Relaxed point defects in LiSb3O8 (P21/c)

Each is one defect in a periodic cell, named by the atoms that it adds and removes. Nearby atoms may have rearranged, and its site needn't be the most stable one. Unless it was free, the lattice is the bulk crystal's, which may come from another functional.

Sb in place of one O atom (Li8O63Sb25, charge -1), loosely relaxed in r2SCAN:
96
Lattice="5.6245 -9.4391 0.0249 -5.6245 -9.4391 -0.0249 -4.4236 0 -10.2557" pbc="T T T"
Sb -7.199 -11.83 -10.258
Sb -7.231 -7.036 -10.252
Li -4.435 -14.173 -10.25
Sb -1.656 -12.036 -10.177
Li -4.409 -9.384 -10.225
Li -4.462 -4.658 -10.237
Li -9.631 -9.426 -10.049
O -6.128 -8.48 -9.479
O -3.195 -17.275 -9.425
O -6.109 -13.231 -9.446
O -0.445 -8.71 -9.414
O -3.31 -7.83 -9.355
O -6.076 -3.863 -9.43
O -3.199 -3.15 -9.423
O -3.26 -12.716 -9.345
O -7.265 -10.827 -8.486
O -4.497 -10.329 -8.45
O -1.674 -15.519 -8.419
O -4.495 -15.054 -8.433
O -1.624 -10.968 -8.359
O 1.181 -10.358 -8.352
O -1.689 -6.08 -8.442
O -4.509 -5.593 -8.376
Sb -3.383 -16.452 -7.655
Sb -6.018 -14.116 -7.719
Sb -6.034 -9.355 -7.747
Sb -3.333 -2.32 -7.656
Sb -3.394 -11.722 -7.644
Sb -0.389 -9.455 -7.644
Sb -3.403 -7.033 -7.641
Sb -6.028 -4.668 -7.641
O -7.758 -8.484 -7.016
O 0.654 -7.937 -7.012
O -2.119 -3.784 -6.951
O -2.13 -13.177 -6.903
O -4.914 -12.703 -6.942
O -2.117 -8.483 -6.909
O -4.937 -7.979 -6.91
O -4.893 -3.252 -6.936
O -6.193 -10.29 -6.042
O -0.627 -5.566 -5.953
O -3.352 -15.559 -5.939
O -0.633 -14.966 -5.886
O -3.318 -10.855 -5.909
O -0.591 -10.26 -5.88
O -3.334 -6.172 -5.901
O -3.235 -1.495 -5.92
Li -5.024 -11.765 -5.17
Sb -7.757 -9.46 -5.194
Li 0.564 -7.036 -5.194
Sb -2.225 -4.738 -5.166
Sb -2.256 -14.138 -5.125
Li 0.631 -11.826 -5.113
Sb -2.207 -9.433 -5.119
Li -5.053 -7.122 -5.131
O 1.758 -8.656 -4.688
O -6.68 -8.051 -4.456
O -3.89 -13.304 -4.377
O -1.051 -3.383 -4.401
O -1.118 -12.738 -4.324
O -3.789 -8.64 -4.293
O -1.058 -8.042 -4.296
O -3.791 -3.913 -4.323
O -2.378 -15.061 -3.356
O 0.435 -10.889 -3.355
O 3.43 -10.508 -3.426
O -2.297 -5.695 -3.358
O 0.5 -15.62 -3.319
O -5.094 -10.941 -3.301
O -2.281 -10.419 -3.318
O 0.527 -6.275 -3.213
Sb 1.296 -9.225 -2.863
Sb -1.061 -2.47 -2.698
Sb -1.046 -11.881 -2.586
Sb -1.129 -7.102 -2.563
Sb 1.572 -4.716 -2.596
Sb -1.026 -16.551 -2.55
Sb 1.611 -14.239 -2.55
Sb -3.963 -9.537 -2.542
O 0.005 -3.827 -1.874
O 0.143 -13.218 -1.822
O -2.758 -12.74 -1.845
O -0.229 -8.609 -1.789
O -2.804 -7.981 -1.806
O -2.734 -3.388 -1.82
O -5.371 -8.535 -1.741
Sb 3.414 -9.232 -1.051
O -1.207 -15.499 -0.777
O 1.709 -15.051 -0.777
O -1.162 -11.052 -0.81
O -3.845 -10.395 -0.79
O -1.239 -6.207 -0.814
O -1.227 -1.664 -0.809
O 1.591 -5.31 -0.75
O 1.85 -10.454 -0.56
Sb 2.645 -6.781 -0.083

Sb in place of one O atom (Li8O63Sb25, charge +2, atomic moments summing to 0.8 μB), loosely relaxed in r2SCAN:
96
Lattice="5.6245 -9.4391 0.0249 -5.6245 -9.4391 -0.0249 -4.4236 0 -10.2557" pbc="T T T"
Sb -7.254 -11.908 -10.26
Sb -1.628 -11.8 -10.223
Li -4.422 -0.05 -10.227
O -6.109 -8.524 -9.482
O -6.063 -3.721 -9.457
O -3.195 -17.389 -9.413
O -6.094 -13.253 -9.443
O -3.165 -12.681 -9.382
O -0.458 -8.457 -9.409
O -3.194 -7.929 -9.431
O -3.202 -3.286 -9.377
O -1.715 -15.522 -8.478
O -4.584 -15.129 -8.451
O -7.365 -10.878 -8.483
O -1.735 -10.778 -8.455
O -4.593 -10.411 -8.497
O -1.714 -6.068 -8.466
O 1.024 -10.446 -8.414
O -4.582 -5.654 -8.414
Sb -0.502 -14.08 -7.766
Sb -6.123 -9.452 -7.797
Sb -3.34 -6.997 -7.75
Sb -3.409 -16.483 -7.694
Sb -6.05 -14.105 -7.705
Sb -3.424 -11.728 -7.691
Sb -0.435 -9.365 -7.716
Sb -3.43 -2.357 -7.673
O -4.823 -8.071 -7.069
O -7.697 -8.408 -6.983
O -2.152 -13.165 -6.905
O -4.897 -12.751 -6.919
O -2.111 -8.412 -6.888
O 0.763 -8.067 -6.895
O -2.154 -3.793 -6.87
O -4.921 -3.366 -6.854
O -3.366 -15.595 -5.958
O -0.679 -14.955 -5.955
O -3.343 -10.837 -5.957
O -6.174 -10.252 -6.023
O -0.622 -10.278 -5.987
O -0.667 -5.631 -5.961
O -3.32 -1.432 -5.971
O -3.481 -6.195 -5.882
Sb -2.387 -14.136 -5.128
Li 0.427 -13.717 -5.103
Li -5.031 -11.789 -5.127
Li 0.629 -11.379 -5.138
Sb -2.173 -9.502 -5.13
Sb -5.166 -7.308 -5.125
Li 0.603 -7.165 -5.093
Sb -2.126 -4.735 -5.055
Sb -2.232 -0.06 -5.107
O -3.912 -13.288 -4.296
O -1.097 -12.84 -4.329
O -3.78 -8.66 -4.287
O -1.109 -8.096 -4.303
O -1.033 -3.342 -4.279
O 1.747 -8.701 -4.221
O -3.695 -3.889 -4.247
O -2.411 -15.135 -3.395
O -2.341 -10.518 -3.359
O -5.082 -6.073 -3.408
O 0.397 -10.928 -3.314
O -5.207 -10.834 -3.342
O 3.249 -10.566 -3.261
O 0.423 -6.194 -3.323
O -2.289 -5.79 -3.333
Sb -1.125 -16.812 -2.592
Sb -1.048 -11.965 -2.557
Sb -1.017 -7.23 -2.556
Sb -3.965 -9.613 -2.472
Sb 1.583 -9.603 -2.49
Sb -3.919 -4.813 -2.478
Sb 1.591 -4.838 -2.542
Sb -1.025 -2.45 -2.539
O 0.154 -13.29 -1.797
O -2.729 -12.883 -1.798
O 0.081 -8.606 -1.774
O -2.703 -8.167 -1.799
O 0.14 -3.803 -1.77
O -5.356 -8.53 -1.733
O 2.792 -8.23 -1.651
O -2.68 -3.433 -1.738
O -1.263 -15.787 -0.909
O 1.654 -15.199 -0.782
O -1.271 -11.053 -0.839
O -3.973 -10.529 -0.78
O 1.579 -10.53 -0.793
O -1.257 -6.305 -0.836
O 1.649 -5.724 -0.808
O -1.257 -1.536 -0.815
Li -0.042 -14.258 -0.021
Li -0.036 -9.511 -0.013
Sb -2.828 -7.143 -0.023
Sb 2.795 -7.11 -0.01
Li -0.002 -4.771 -0.006

Sb in place of one O atom (Li8O63Sb25, charge +4, atomic moments summing to 0.8 μB), loosely relaxed in r2SCAN:
96
Lattice="5.6245 -9.4391 0.0249 -5.6245 -9.4391 -0.0249 -4.4236 0 -10.2557" pbc="T T T"
O -6.114 -13.262 -9.492
O -3.155 -7.962 -9.529
O -6.096 -3.726 -9.505
O -3.209 -12.594 -9.431
O -0.428 -8.475 -9.445
O -8.775 -7.985 -9.443
O -3.22 -3.301 -9.442
O -6.016 -8.396 -9.343
O -1.762 -15.504 -8.509
O -4.581 -15.108 -8.484
O -7.381 -10.918 -8.544
O -1.717 -10.787 -8.471
O 1.042 -10.458 -8.453
O -1.734 -6.099 -8.482
O -4.638 -5.674 -8.482
O -4.519 -10.22 -8.361
Sb -6.239 -9.546 -7.831
Sb -3.382 -7.049 -7.802
Sb -6.144 -4.649 -7.836
Sb -3.434 -16.465 -7.723
Sb -6.062 -14.095 -7.747
Sb -3.402 -11.708 -7.691
Sb -0.416 -9.384 -7.734
Sb -3.459 -2.407 -7.726
O -4.927 -12.685 -6.99
O -2.149 -13.2 -6.937
O -2.081 -8.473 -6.899
O -7.71 -8.431 -6.94
O 0.774 -8.075 -6.922
O -2.135 -3.762 -6.917
O -4.938 -3.388 -6.897
O -3.338 -15.623 -5.971
O -0.65 -15.008 -5.972
O -0.572 -10.305 -5.998
O -6.169 -10.156 -5.974
O -0.6 -5.578 -5.988
O -3.293 -1.47 -6.021
O -3.308 -10.882 -5.928
O -3.379 -6.059 -5.889
Sb -5.022 -7.325 -5.312
Sb -2.328 -14.183 -5.16
Li 0.464 -13.726 -5.181
Sb -2.251 -0.083 -5.161
Li -4.968 -11.849 -5.126
Li 0.663 -11.404 -5.146
Sb -2.126 -9.524 -5.149
Li 0.601 -7.147 -5.138
Sb -2.097 -4.722 -5.099
O -1.065 -12.861 -4.361
O -1.086 -17.519 -4.296
O -3.856 -13.386 -4.31
O 1.83 -8.686 -4.308
O -3.769 -8.65 -4.305
O -1.086 -8.103 -4.317
O -3.701 -3.904 -4.26
O -1.025 -3.317 -4.316
O -5.133 -6.237 -3.537
O -2.298 -15.225 -3.384
O -5.151 -10.87 -3.366
O -2.306 -10.506 -3.375
O 3.332 -10.493 -3.357
O 0.452 -6.217 -3.35
O -2.282 -5.792 -3.351
O 0.462 -10.925 -3.322
Sb -1.012 -11.955 -2.599
Sb -1.004 -7.235 -2.578
Sb 1.607 -4.876 -2.552
Sb -0.992 -2.456 -2.57
Sb -1.049 -16.615 -2.53
Sb -3.959 -9.606 -2.512
Sb 1.643 -9.564 -2.546
Sb -3.884 -4.817 -2.528
O 0.134 -13.375 -1.89
O -2.713 -12.896 -1.868
O -5.429 -8.5 -1.867
O 0.157 -8.573 -1.81
O -2.683 -8.198 -1.78
O 2.94 -8.135 -1.8
O 0.151 -3.831 -1.808
O -2.691 -3.4 -1.783
O 1.623 -15.252 -0.872
O -1.255 -11.081 -0.855
O -1.25 -6.311 -0.857
O -1.238 -1.528 -0.868
O -1.204 -15.699 -0.843
O -3.972 -10.505 -0.813
O 1.661 -10.437 -0.827
O 1.688 -5.736 -0.826
Sb -2.852 -11.95 -0.091
Li -0.021 -4.778 -0.055
Li -0.001 -14.17 -0.015
Sb 2.808 -11.773 0
Li 0.04 -9.453 -0.007
Sb -2.816 -7.13 -0.034
Sb 2.84 -7.114 -0.02
Li -0.008 -0.053 -0.016

Sb in place of one Li atom (Li7O64Sb25, charge +4), loosely relaxed in r2SCAN:
96
Lattice="5.6245 -9.4391 0.0249 -5.6245 -9.4391 -0.0249 -4.4236 0 -10.2557" pbc="T T T"
Li -4.401 -14.179 -10.242
Sb -7.17 -11.88 -10.219
Sb -1.665 -11.817 -10.221
O -3.257 -17.417 -9.475
O -6.152 -8.494 -9.47
O -0.409 -8.539 -9.474
O -6.121 -3.744 -9.472
O -6.083 -13.268 -9.436
O -3.233 -12.595 -9.399
O -3.145 -7.909 -9.417
O -3.218 -3.118 -9.442
O -1.737 -15.561 -8.486
O -4.527 -15.125 -8.466
O -7.327 -10.782 -8.496
O -1.676 -10.767 -8.452
O -4.561 -10.343 -8.463
O 1.097 -10.319 -8.472
O -1.661 -6.105 -8.468
O -4.564 -5.61 -8.481
Sb -6.004 -14.123 -7.687
Sb -3.415 -11.701 -7.663
Sb -6.036 -9.337 -7.715
Sb -3.398 -6.967 -7.689
Sb -6.054 -4.614 -7.723
Sb -3.371 -16.419 -7.613
Sb -0.488 -9.359 -7.604
Sb -3.301 -2.352 -7.629
O -7.759 -8.423 -6.955
O -4.892 -7.965 -6.962
O -4.902 -3.211 -6.986
O -2.125 -13.129 -6.935
O -4.89 -12.723 -6.934
O -2.119 -8.42 -6.915
O 0.736 -8.018 -6.944
O -2.094 -3.76 -6.913
O -0.646 -14.951 -5.972
O -6.257 -10.238 -5.983
O -3.348 -6.113 -5.952
O -3.362 -1.368 -5.975
O -3.353 -15.54 -5.905
O -3.344 -10.819 -5.938
O -0.616 -10.275 -5.916
O -0.614 -5.582 -5.942
Li -5.027 -11.786 -5.156
Sb -7.835 -9.439 -5.154
Li -5.037 -7.052 -5.159
Sb -2.226 -14.109 -5.148
Li 0.616 -11.826 -5.099
Sb -2.21 -9.439 -5.13
Li 0.606 -7.091 -5.101
Sb -2.195 -4.768 -5.111
O -1.067 -3.338 -4.352
O -1.059 -17.509 -4.283
O -3.807 -13.295 -4.316
O -1.073 -12.764 -4.306
O -3.805 -8.603 -4.342
O 1.837 -8.639 -4.276
O -1.077 -8.058 -4.32
O -3.774 -3.927 -4.286
O 0.481 -15.666 -3.273
O -2.327 -15.116 -3.345
O -5.157 -10.859 -3.315
O 0.471 -10.913 -3.296
O -2.302 -10.456 -3.344
O 3.338 -10.454 -3.303
O 0.468 -6.154 -3.324
O -2.296 -5.749 -3.323
Sb -3.934 -9.519 -2.653
Sb -1.12 -16.526 -2.629
Sb -1.023 -11.91 -2.57
Sb -1.006 -7.177 -2.595
Sb 1.582 -4.754 -2.572
Sb -1.049 -2.458 -2.645
Sb 1.632 -14.263 -2.535
Sb 1.615 -9.54 -2.543
O 0.142 -13.267 -1.777
O -2.76 -12.772 -1.79
O -5.519 -8.558 -1.787
O 0.139 -8.535 -1.795
O -2.745 -8.11 -1.806
O 2.906 -8.094 -1.762
O 0.106 -3.752 -1.791
O -2.684 -3.316 -1.772
O -1.189 -6.282 -0.859
O -1.203 -15.761 -0.815
O 1.7 -15.133 -0.787
O -1.277 -10.968 -0.841
O 1.731 -10.383 -0.788
O -4.011 -10.339 -0.783
O 1.664 -5.609 -0.822
O -1.165 -1.46 -0.783
Sb -5.623 -9.439 -0.027
Li 0.001 -9.439 -0.002
Sb -2.757 -7.06 -0.037
Sb 2.749 -6.998 -0.038
Li -0.024 -4.701 -0.018

Sb in place of one Li atom (Li7O64Sb25, charge +2), loosely relaxed in r2SCAN:
96
Lattice="5.6245 -9.4391 0.0249 -5.6245 -9.4391 -0.0249 -4.4236 0 -10.2557" pbc="T T T"
Li -4.415 -14.191 -10.253
Sb -7.176 -11.857 -10.244
Sb -1.672 -11.836 -10.237
O -6.126 -8.479 -9.461
O -6.115 -3.738 -9.456
O -3.195 -17.331 -9.424
O -6.093 -13.251 -9.441
O -3.24 -12.618 -9.401
O -0.506 -8.482 -9.4
O -3.198 -7.887 -9.418
O -3.214 -3.116 -9.432
O -1.703 -15.508 -8.464
O -4.539 -15.104 -8.459
O -7.335 -10.774 -8.496
O -1.705 -10.778 -8.453
O -4.564 -10.347 -8.461
O -1.692 -6.077 -8.457
O -4.561 -5.607 -8.473
O 1.054 -10.363 -8.353
Sb -6.02 -14.112 -7.693
Sb -3.411 -11.702 -7.667
Sb -6.046 -9.343 -7.715
Sb -3.41 -6.971 -7.688
Sb -6.053 -4.615 -7.714
Sb -3.366 -16.405 -7.619
Sb -0.49 -9.349 -7.595
Sb -3.333 -2.337 -7.622
O -4.904 -7.966 -6.956
O -2.127 -13.125 -6.922
O -4.895 -12.717 -6.938
O -7.755 -8.424 -6.946
O -2.136 -8.417 -6.896
O 0.741 -7.998 -6.928
O -2.097 -3.746 -6.911
O -4.89 -3.258 -6.939
O -0.649 -14.957 -5.961
O -6.251 -10.245 -5.982
O -3.356 -6.11 -5.952
O -3.356 -15.527 -5.905
O -3.347 -10.821 -5.94
O -0.626 -10.273 -5.901
O -0.618 -5.576 -5.944
O -3.339 -1.394 -5.935
Li -5.028 -11.786 -5.156
Sb -7.835 -9.439 -5.155
Li -5.042 -7.055 -5.164
Sb -2.219 -14.113 -5.139
Li 0.62 -11.822 -5.094
Sb -2.212 -9.439 -5.127
Li 0.607 -7.091 -5.102
Sb -2.202 -4.765 -5.12
O -3.797 -8.603 -4.356
O -1.064 -3.352 -4.353
O -1.083 -17.482 -4.324
O -3.803 -13.301 -4.314
O -1.065 -12.767 -4.307
O 1.83 -8.632 -4.276
O -1.073 -8.056 -4.318
O -3.772 -3.92 -4.298
O -2.284 -10.462 -3.361
O 0.467 -15.617 -3.321
O -2.324 -15.13 -3.347
O -5.161 -10.88 -3.33
O 0.484 -10.912 -3.302
O 3.334 -10.453 -3.312
O 0.473 -6.159 -3.321
O -2.295 -5.753 -3.337
Sb -3.927 -9.529 -2.665
Sb -1.089 -16.54 -2.636
Sb -1.011 -11.906 -2.571
Sb -1.011 -7.176 -2.591
Sb 1.599 -4.765 -2.565
Sb -1.056 -2.473 -2.639
Sb 1.631 -14.262 -2.545
Sb 1.625 -9.534 -2.543
O -5.474 -8.515 -1.907
O 0.139 -13.271 -1.785
O -2.729 -12.8 -1.801
O 0.143 -8.53 -1.796
O -2.715 -8.1 -1.803
O 2.914 -8.103 -1.763
O 0.118 -3.773 -1.798
O -2.719 -3.369 -1.795
O -3.917 -10.396 -0.858
O -1.182 -6.259 -0.858
O -1.205 -15.764 -0.824
O 1.692 -15.141 -0.804
O -1.224 -10.99 -0.841
O 1.706 -10.397 -0.797
O 1.674 -5.626 -0.817
O -1.227 -1.547 -0.835
Sb -5.624 -9.438 -0.025
Li 0.001 -9.439 -0.001
Sb -2.75 -7.041 -0.021
Sb 2.755 -7.021 -0.014
Li -0.009 -4.689 -0.007

Sb in place of one Li atom (Li7O64Sb25, charge +3, atomic moments summing to 0.9 μB), loosely relaxed in r2SCAN:
96
Lattice="5.6245 -9.4391 0.0249 -5.6245 -9.4391 -0.0249 -4.4236 0 -10.2557" pbc="T T T"
Li -4.405 -14.181 -10.246
Sb -7.174 -11.868 -10.23
Sb -1.666 -11.823 -10.228
O -3.233 -17.385 -9.455
O -6.142 -8.488 -9.465
O -6.118 -3.741 -9.465
O -6.09 -13.261 -9.439
O -3.235 -12.606 -9.401
O -0.449 -8.517 -9.448
O -3.167 -7.902 -9.416
O -3.216 -3.119 -9.438
O -1.723 -15.537 -8.477
O -4.532 -15.116 -8.464
O -7.329 -10.781 -8.493
O -1.69 -10.772 -8.451
O -4.562 -10.345 -8.462
O -1.673 -6.095 -8.461
O -4.562 -5.61 -8.477
O 1.081 -10.338 -8.425
Sb -6.01 -14.12 -7.691
Sb -3.413 -11.702 -7.666
Sb -6.041 -9.341 -7.715
Sb -3.403 -6.971 -7.688
Sb -6.054 -4.616 -7.72
Sb -3.37 -16.416 -7.619
Sb -0.487 -9.356 -7.602
Sb -3.316 -2.346 -7.628
O -4.897 -7.966 -6.959
O -4.899 -3.232 -6.965
O -2.126 -13.128 -6.929
O -4.892 -12.722 -6.936
O -7.756 -8.423 -6.95
O -2.126 -8.42 -6.905
O 0.737 -8.01 -6.937
O -2.095 -3.755 -6.912
O -0.649 -14.956 -5.968
O -6.254 -10.243 -5.982
O -3.352 -6.11 -5.953
O -3.354 -1.379 -5.959
O -3.356 -15.532 -5.908
O -3.346 -10.819 -5.94
O -0.622 -10.275 -5.91
O -0.616 -5.581 -5.943
Li -5.027 -11.787 -5.157
Sb -7.835 -9.438 -5.155
Li -5.04 -7.05 -5.163
Sb -2.223 -14.111 -5.144
Li 0.619 -11.827 -5.095
Sb -2.212 -9.439 -5.126
Li 0.607 -7.09 -5.101
Sb -2.198 -4.767 -5.115
O -1.064 -3.346 -4.351
O -1.068 -17.499 -4.3
O -3.805 -13.297 -4.315
O -1.069 -12.767 -4.306
O -3.802 -8.601 -4.349
O 1.833 -8.635 -4.276
O -1.074 -8.058 -4.319
O -3.772 -3.921 -4.291
O -2.295 -10.46 -3.351
O 0.477 -15.644 -3.294
O -2.326 -15.123 -3.346
O -5.158 -10.868 -3.321
O 0.476 -10.912 -3.299
O 3.335 -10.454 -3.309
O 0.47 -6.156 -3.322
O -2.296 -5.75 -3.329
Sb -3.931 -9.522 -2.659
Sb -1.104 -16.531 -2.631
Sb -1.018 -11.907 -2.57
Sb -1.009 -7.176 -2.593
Sb 1.589 -4.757 -2.568
Sb -1.051 -2.462 -2.64
Sb 1.632 -14.261 -2.538
Sb 1.619 -9.536 -2.543
O 0.141 -13.267 -1.781
O -2.748 -12.782 -1.796
O -5.501 -8.54 -1.833
O 0.141 -8.532 -1.796
O -2.731 -8.105 -1.805
O 2.909 -8.096 -1.765
O 0.111 -3.761 -1.794
O -2.699 -3.339 -1.781
O -1.186 -6.272 -0.858
O -1.205 -15.759 -0.82
O 1.697 -15.137 -0.794
O -1.254 -10.976 -0.842
O -3.974 -10.359 -0.811
O 1.721 -10.389 -0.793
O 1.669 -5.617 -0.82
O -1.188 -1.493 -0.804
Li 0.001 -9.439 -0.001
Sb -2.755 -7.054 -0.03
Sb 2.753 -7.009 -0.028
Li -0.018 -4.698 -0.014
Sb 0 0 0.001

One Li vacancy (Li15O128Sb48, charge -1), relaxed in r2SCAN:
191
Lattice="1.2009 -9.4391 -10.2308 -1.2009 -9.4391 10.2308 -10.0481 0 -10.2806" pbc="T T T"
O -8.981 -10.367 -18.695
O -7.75 -10.84 -16.19
Sb -6.633 -9.442 -15.386
Li -9.443 -7.078 -15.401
O -8.221 -13.35 -14.556
O -8.22 -8.637 -14.557
O -5.509 -8.052 -14.567
O -9.591 -15.594 -13.605
O -9.58 -10.895 -13.596
O -3.955 -10.896 -13.565
O -6.721 -10.46 -13.596
O -9.575 -6.183 -13.594
O -6.723 -5.749 -13.603
Sb -8.42 -14.253 -12.821
Sb -5.453 -11.892 -12.832
Sb -8.415 -9.536 -12.821
Sb -2.788 -9.532 -12.788
Sb -5.454 -7.179 -12.834
Sb -8.412 -4.816 -12.818
O -7.149 -12.817 -12.051
O -4.297 -8.542 -12.061
O -7.148 -8.106 -12.048
O -8.362 -15.118 -11.087
O -5.65 -10.993 -11.093
O -8.366 -10.409 -11.085
O -2.751 -10.413 -11.06
O -5.65 -6.28 -11.094
O -8.367 -5.701 -11.085
Sb -7.244 -16.521 -10.265
Sb -7.236 -11.797 -10.267
Li -4.426 -9.436 -10.252
Sb -7.236 -7.082 -10.265
Li -10.045 -4.72 -10.278
Li -4.424 -4.719 -10.256
Sb -7.233 -2.363 -10.27
Sb -1.615 -7.076 -10.242
O -6.102 -13.178 -9.452
O -6.099 -3.753 -9.451
O -8.812 -17.297 -9.43
O -8.825 -12.597 -9.441
O -3.195 -12.601 -9.422
O -6.113 -8.472 -9.446
O -0.519 -8.431 -9.415
O -8.824 -7.885 -9.438
O -3.225 -7.859 -9.424
O -8.802 -3.188 -9.428
O -7.309 -15.477 -8.479
O -4.548 -15.055 -8.451
O -10.18 -15.043 -8.472
O -7.328 -10.773 -8.483
O -1.703 -10.776 -8.468
O -10.182 -10.339 -8.476
O -7.325 -6.059 -8.483
O -1.718 -6.031 -8.461
O -10.183 -5.631 -8.477
O -7.311 -1.35 -8.478
O -4.563 -10.339 -8.448
O -4.561 -5.618 -8.445
Sb -9.016 -16.418 -7.711
Sb -6.051 -14.06 -7.718
Sb -9.019 -11.702 -7.7
Sb -3.387 -11.7 -7.686
Sb -6.06 -9.343 -7.706
Sb -0.398 -9.34 -7.734
Sb -9.017 -6.986 -7.699
Sb -3.393 -6.984 -7.677
Sb -6.057 -4.62 -7.716
Sb -9.027 -2.259 -7.711
O -7.742 -17.854 -6.93
O -7.746 -13.13 -6.934
O -2.124 -13.138 -6.912
O -4.888 -12.696 -6.949
O -7.755 -8.418 -6.928
O -2.124 -8.412 -6.919
O -4.897 -7.979 -6.941
O 0.74 -7.973 -6.92
O -7.747 -3.698 -6.931
O -4.89 -3.258 -6.942
O -8.959 -15.545 -5.973
O -6.242 -14.954 -5.976
O -8.97 -10.829 -5.967
O -3.338 -10.827 -5.95
O -6.257 -10.241 -5.971
O -0.62 -10.231 -5.974
O -8.965 -6.11 -5.965
O -6.251 -5.52 -5.977
O -0.626 -5.517 -5.952
O -6.241 -0.799 -5.978
O -3.341 -15.549 -5.947
O -3.342 -6.107 -5.942
Sb -7.834 -14.16 -5.154
Li -10.648 -7.085 -5.159
Sb -7.838 -4.716 -5.152
Li -5.025 -16.521 -5.143
Sb -2.21 -14.162 -5.129
Li -5.022 -11.799 -5.144
Li 0.599 -11.793 -5.123
Sb -7.847 -9.444 -5.134
Sb -2.202 -9.434 -5.147
Li -5.027 -7.079 -5.137
Sb -2.214 -4.718 -5.127
Li -5.023 -2.357 -5.139
O -3.807 -18.08 -4.304
O -9.423 -13.361 -4.329
O -3.797 -13.358 -4.305
O -6.706 -12.771 -4.339
O -1.083 -12.768 -4.316
O -9.428 -8.646 -4.307
O -3.792 -8.637 -4.311
O -6.71 -8.05 -4.331
O -1.078 -8.049 -4.314
O -3.807 -3.924 -4.306
O -6.707 -3.329 -4.335
O -1.089 -3.334 -4.308
O -10.79 -10.903 -3.363
O -7.925 -10.466 -3.363
O -2.294 -10.46 -3.353
O -7.924 -5.74 -3.369
O -2.307 -1.024 -3.351
O -5.158 -15.62 -3.339
O -2.301 -15.18 -3.35
O -5.152 -10.899 -3.341
O -5.161 -6.181 -3.332
O -2.302 -5.748 -3.347
Sb -1.022 -16.619 -2.57
Sb -3.991 -14.259 -2.565
Sb -6.656 -11.894 -2.604
Sb -1.031 -11.892 -2.582
Sb -3.989 -9.535 -2.575
Sb -6.661 -7.178 -2.595
Sb -1.029 -7.176 -2.581
Sb -3.998 -4.818 -2.563
Sb -1.032 -2.46 -2.57
Sb -9.651 -9.538 -2.548
O -2.738 -17.528 -1.804
O -5.488 -13.26 -1.836
O 0.134 -13.247 -1.804
O -8.33 -12.848 -1.82
O -2.723 -12.819 -1.798
O -5.486 -8.539 -1.833
O 0.133 -8.539 -1.805
O -8.346 -8.103 -1.813
O -2.721 -8.105 -1.798
O -5.501 -3.823 -1.83
O 0.133 -3.833 -1.809
O -2.739 -3.402 -1.802
O -1.247 -15.69 -0.853
O -6.824 -11.019 -0.858
O -9.531 -10.45 -0.868
O -6.853 -6.277 -0.859
O -1.237 -1.58 -0.851
O -3.95 -15.125 -0.83
O -1.225 -10.993 -0.843
O -3.935 -10.406 -0.835
O -1.224 -6.28 -0.84
O -3.947 -5.7 -0.83
Li -0.003 -14.158 -0.003
Sb -2.812 -11.796 -0.016
Li -5.623 -9.442 -0.029
Li 0 -9.439 0
Sb -2.813 -7.081 -0.014
Li -5.625 -4.719 -0.025
Sb -2.804 -2.357 -0.016
O -1.682 -13.178 0.804
O -4.398 -12.598 0.813
O -7.297 -8.465 0.779
O -1.683 -8.469 0.803
O -4.398 -7.885 0.812
O -1.686 -3.76 0.806
O -2.9 -10.772 1.767
O -5.751 -10.337 1.779
O -2.9 -6.061 1.77
Sb -1.636 -14.062 2.536
Sb -7.26 -9.346 2.507
Sb -1.634 -9.342 2.539
Sb -1.628 -4.625 2.539
Sb -4.594 -11.699 2.552
Sb -4.596 -6.986 2.55
O -3.325 -13.129 3.322
O -0.474 -12.695 3.313
O -3.327 -8.418 3.315
O -6.093 -7.982 3.284
O -0.469 -7.983 3.315
O -0.457 -3.284 3.324
O -4.54 -10.827 4.286
O -1.829 -10.241 4.275
O -1.827 -5.528 4.275
Li -0.605 -11.8 5.12
Sb -3.415 -9.436 5.105
O -2.299 -8.038 5.909
O -1.067 -8.51 8.414
